Relaxed structures: Pt(111) on BaO-ended BaZrO3(001) (cubic perovskite structure)

The metal film is strained to fit the substrate, and the learned potential PET-MAD placed it. DFT then relaxed the substrate's upper half and the film's two nearest planes, with the rest of the film rigid.

The substrate's slab alone (12 Ba, 36 O and 12 Zr atoms), relaxed in r2SCAN+rVV10:
60
Lattice="-8.3866 0 0 -4.1933 -12.5798 0 0 0 26.7045" pbc="T T F"
Zr -10.483 -10.483 5.516
O -8.387 -10.483 5.503
Zr -6.29 -10.483 5.516
O -4.194 -10.483 5.503
O -10.483 -8.387 5.5
O -6.29 -8.387 5.5
O -8.387 -6.29 5.503
Zr -6.29 -6.29 5.516
O -4.194 -6.29 5.503
Zr -2.096 -6.29 5.516
O -6.29 -4.193 5.5
O -2.097 -4.193 5.5
O -8.387 -2.097 5.503
Zr -6.29 -2.096 5.516
O -4.194 -2.097 5.503
Zr -2.096 -2.096 5.516
O -6.29 0 5.5
O -2.097 0 5.5
O -10.483 -10.483 7.491
O -6.29 -10.483 7.491
Ba -8.387 -8.387 7.491
Ba -4.193 -8.387 7.491
O -6.29 -6.29 7.491
O -2.097 -6.29 7.491
Ba -8.387 -4.193 7.491
Ba -4.193 -4.193 7.491
O -6.29 -2.097 7.491
O -2.097 -2.097 7.491
Ba -4.193 0 7.491
Ba 0 0 7.491
O -8.386 -10.483 9.646
O -4.193 -10.483 9.645
O -10.483 -8.387 9.626
O -8.387 -6.29 9.645
O -4.193 -6.29 9.645
O -6.29 -4.193 9.627
O -8.387 -2.096 9.645
O -4.193 -2.097 9.645
O -2.097 0 9.628
Zr -10.483 -10.483 9.672
Zr -6.29 -10.483 9.672
O -6.29 -8.387 9.664
Zr -6.29 -6.29 9.672
Zr -2.097 -6.29 9.672
O -2.097 -4.193 9.663
Zr -6.29 -2.096 9.673
Zr -2.097 -2.097 9.672
O -6.29 0 9.662
Ba -4.213 -12.578 11.558
Ba -8.406 -8.386 11.557
Ba -4.176 -8.386 11.557
Ba -8.369 -4.193 11.557
Ba -4.213 -4.193 11.557
Ba -4.176 0.001 11.558
O -6.288 -10.523 11.699
O -10.484 -10.445 11.697
O -10.482 -6.33 11.697
O -6.29 -6.251 11.698
O -6.289 -2.134 11.698
O -2.095 -2.06 11.698

The substrate's slab alone (12 Ba, 36 O and 12 Zr atoms), relaxed in r2SCAN+rVV10:
60
Lattice="-8.3866 0 0 -4.1933 -12.5798 0 0 0 26.7045" pbc="T T F"
Zr -10.483 -10.483 5.516
O -8.387 -10.483 5.503
Zr -6.29 -10.483 5.516
O -4.194 -10.483 5.503
O -10.483 -8.387 5.5
O -6.29 -8.387 5.5
O -8.387 -6.29 5.503
Zr -6.29 -6.29 5.516
O -4.194 -6.29 5.503
Zr -2.096 -6.29 5.516
O -6.29 -4.193 5.5
O -2.097 -4.193 5.5
O -8.387 -2.097 5.503
Zr -6.29 -2.096 5.516
O -4.194 -2.097 5.503
Zr -2.096 -2.096 5.516
O -6.29 0 5.5
O -2.097 0 5.5
O -10.483 -10.483 7.491
O -6.29 -10.483 7.491
Ba -8.387 -8.387 7.491
Ba -4.193 -8.387 7.491
O -6.29 -6.29 7.491
O -2.097 -6.29 7.491
Ba -8.387 -4.193 7.491
Ba -4.193 -4.193 7.491
O -6.29 -2.097 7.491
O -2.097 -2.097 7.491
Ba -4.193 0 7.491
Ba 0 0 7.491
O -8.386 -10.485 9.644
O -4.193 -10.485 9.643
O -10.483 -8.387 9.643
O -6.29 -8.387 9.643
O -8.386 -6.291 9.644
O -4.193 -6.291 9.643
O -6.289 -4.194 9.643
O -2.096 -4.194 9.643
O -8.386 -2.098 9.644
O -4.193 -2.098 9.643
O -6.289 0 9.643
O -2.096 0 9.643
Zr -10.485 -10.479 9.671
Zr -6.291 -10.479 9.671
Zr -6.291 -6.286 9.671
Zr -2.098 -6.286 9.671
Zr -6.291 -2.093 9.671
Zr -2.098 -2.093 9.671
Ba -8.393 -12.562 11.556
Ba -4.2 -12.561 11.556
Ba -8.393 -8.368 11.556
Ba -4.2 -8.368 11.556
Ba -8.393 -4.175 11.556
Ba -4.2 -4.175 11.556
O -10.477 -10.499 11.696
O -6.284 -10.499 11.696
O -10.477 -6.306 11.696
O -6.284 -6.306 11.696
O -6.284 -2.113 11.696
O -2.09 -2.113 11.696

The strained film alone (60 Pt atoms), relaxed in r2SCAN+rVV10:
60
Lattice="-8.3866 0 0 -4.1933 -12.5798 0 0 0 26.7045" pbc="T T F"
Pt -10.551 -12.354 14.09
Pt -7.756 -12.354 14.09
Pt -4.96 -12.354 14.09
Pt -9.154 -9.838 14.09
Pt -6.358 -9.838 14.09
Pt -3.563 -9.838 14.09
Pt -10.551 -7.322 14.09
Pt -7.756 -7.322 14.09
Pt -4.96 -7.322 14.09
Pt -9.154 -4.806 14.09
Pt -6.358 -4.806 14.09
Pt -3.563 -4.806 14.09
Pt -7.756 -2.291 14.09
Pt -4.96 -2.291 14.09
Pt -2.165 -2.291 14.09
Pt -10.544 -10.745 16.289
Pt -7.749 -10.745 16.289
Pt -4.953 -10.745 16.289
Pt -9.147 -8.229 16.289
Pt -6.351 -8.229 16.289
Pt -3.556 -8.229 16.289
Pt -7.749 -5.713 16.289
Pt -4.953 -5.713 16.289
Pt -2.158 -5.713 16.289
Pt -9.147 -3.197 16.289
Pt -6.351 -3.197 16.289
Pt -3.556 -3.197 16.289
Pt -7.749 -0.681 16.289
Pt -4.953 -0.681 16.289
Pt -2.158 -0.681 16.289
Pt -11.941 -11.627 18.441
Pt -9.145 -11.627 18.441
Pt -6.35 -11.627 18.441
Pt -10.543 -9.111 18.441
Pt -7.747 -9.111 18.441
Pt -4.952 -9.111 18.441
Pt -9.145 -6.595 18.441
Pt -6.35 -6.595 18.441
Pt -3.554 -6.595 18.441
Pt -7.747 -4.079 18.441
Pt -4.952 -4.079 18.441
Pt -2.156 -4.079 18.441
Pt -6.35 -1.563 18.441
Pt -3.554 -1.563 18.441
Pt -0.759 -1.563 18.441
Pt -10.543 -12.466 20.708
Pt -7.747 -12.466 20.708
Pt -4.952 -12.466 20.708
Pt -9.145 -9.95 20.708
Pt -6.35 -9.95 20.708
Pt -3.554 -9.95 20.708
Pt -10.543 -7.434 20.708
Pt -7.747 -7.434 20.708
Pt -4.952 -7.434 20.708
Pt -9.145 -4.918 20.708
Pt -6.35 -4.918 20.708
Pt -3.554 -4.918 20.708
Pt -7.747 -2.402 20.708
Pt -4.952 -2.402 20.708
Pt -2.156 -2.402 20.708
